Relaxed point defects in Zr6PtSb2 (P-62m)

Each is one defect in a periodic cell, named by the atoms that it adds and removes. Nearby atoms may have rearranged, and its site needn't be the most stable one. Unless it was free, the lattice is the bulk crystal's, which may come from another functional.

One Zr vacancy (Pt6Sb12Zr35), relaxed in r2SCAN:
53
Lattice="3.9231 -6.795 7.4319 -7.8461 0 7.4319 -3.9231 -6.795 -7.4319" pbc="T T T"
Pt -3.886 -6.795 -3.751
Zr -5.887 -6.795 -1.974
Zr -2.959 -8.461 -1.816
Zr -2.959 -5.129 -1.816
Zr -1.595 -10.823 0.013
Zr -5.507 -9.512 -0.022
Pt -11.763 -6.795 0.001
Zr -8.539 -6.795 0.003
Zr -0.759 -6.795 0.024
Zr -5.507 -4.078 -0.022
Zr -1.595 -2.767 0.013
Pt -4.085 -6.795 0.05
Zr -10.763 -5.091 1.843
Sb -3.921 -11.3 1.857
Sb -0.011 -9.067 1.87
Sb -7.8 -9.006 1.866
Zr -2.976 -8.455 1.867
Zr -2.976 -5.135 1.867
Sb -7.8 -4.584 1.866
Sb -0.011 -4.523 1.87
Sb -3.921 -2.29 1.857
Zr -1.592 -10.82 3.716
Zr -5.501 -9.494 3.732
Zr -8.565 -6.795 3.73
Pt -4.084 -6.795 3.689
Zr -0.754 -6.795 3.731
Zr -5.501 -4.096 3.732
Zr -1.592 -2.77 3.716
Zr -6.856 -11.88 5.57
Sb -3.922 -11.32 5.578
Sb -7.848 -9.052 5.578
Sb -0.004 -9.066 5.584
Zr -2.965 -8.471 5.56
Zr 1.959 -6.795 5.575
Zr -2.965 -5.119 5.56
Sb -7.848 -4.538 5.578
Sb -0.004 -4.524 5.584
Sb -3.922 -2.27 5.578
Zr -6.856 -1.71 5.57
Zr -5.89 -6.795 5.706
Zr -0.745 -6.795 7.435
Zr -5.51 -9.564 7.463
Pt -3.893 -6.795 7.497
Zr -5.51 -4.026 7.463
Zr -2.927 -8.53 9.315
Zr -5.905 -6.795 9.314
Zr 1.956 -6.795 9.283
Zr -2.927 -5.06 9.315
Zr -6.84 -1.704 9.275
Zr -5.516 -9.568 11.145
Pt -3.914 -6.795 11.141
Zr -0.735 -6.795 11.134
Zr -5.516 -4.022 11.145

One Pt vacancy (Pt5Sb12Zr36), relaxed in r2SCAN:
53
Lattice="3.9231 -6.795 7.4319 -7.8461 0 7.4319 -3.9231 -6.795 -7.4319" pbc="T T T"
Pt -3.923 -6.795 -3.791
Zr -2.954 -8.473 -1.877
Zr -5.861 -6.795 -1.877
Zr -2.954 -5.117 -1.877
Zr -1.626 -10.774 -0.002
Zr -5.512 -9.548 0.006
Zr -8.518 -6.795 -0.002
Pt -3.923 -6.795 0.024
Zr -0.745 -6.795 0.006
Zr -5.512 -4.042 0.006
Zr -1.626 -2.816 -0.002
Sb -3.931 -11.346 1.869
Sb -7.861 -9.077 1.869
Sb 0.022 -9.064 1.869
Zr -2.938 -8.501 1.881
Zr -5.893 -6.795 1.881
Zr -2.938 -5.089 1.881
Sb -7.861 -4.513 1.869
Sb 0.022 -4.526 1.869
Sb -3.931 -2.244 1.869
Zr -1.579 -10.856 3.694
Zr -5.525 -9.569 3.723
Zr -8.612 -6.795 3.694
Pt -3.923 -6.795 3.732
Zr -0.72 -6.795 3.723
Zr -5.525 -4.021 3.723
Zr -1.579 -2.734 3.694
Sb -3.923 -11.331 5.562
Sb -7.852 -9.063 5.562
Sb 0.005 -9.063 5.562
Zr -2.93 -8.514 5.559
Zr -5.908 -6.795 5.559
Zr -2.93 -5.076 5.559
Sb -7.852 -4.527 5.562
Sb 0.005 -4.527 5.562
Sb -3.923 -2.259 5.562
Zr -6.903 -11.956 5.742
Zr 2.036 -6.795 5.742
Zr -6.903 -1.634 5.742
Zr -5.523 -9.567 7.427
Pt -3.923 -6.795 7.395
Zr -0.722 -6.795 7.427
Zr -5.523 -4.023 7.427
Zr -6.903 -11.956 9.121
Zr 2.036 -6.795 9.121
Zr -6.903 -1.634 9.121
Zr -2.954 -8.473 9.291
Zr -5.861 -6.795 9.291
Zr -2.954 -5.117 9.291
Zr -5.499 -9.524 11.162
Pt -3.923 -6.795 11.221
Zr -0.772 -6.795 11.162
Zr -5.499 -4.066 11.162
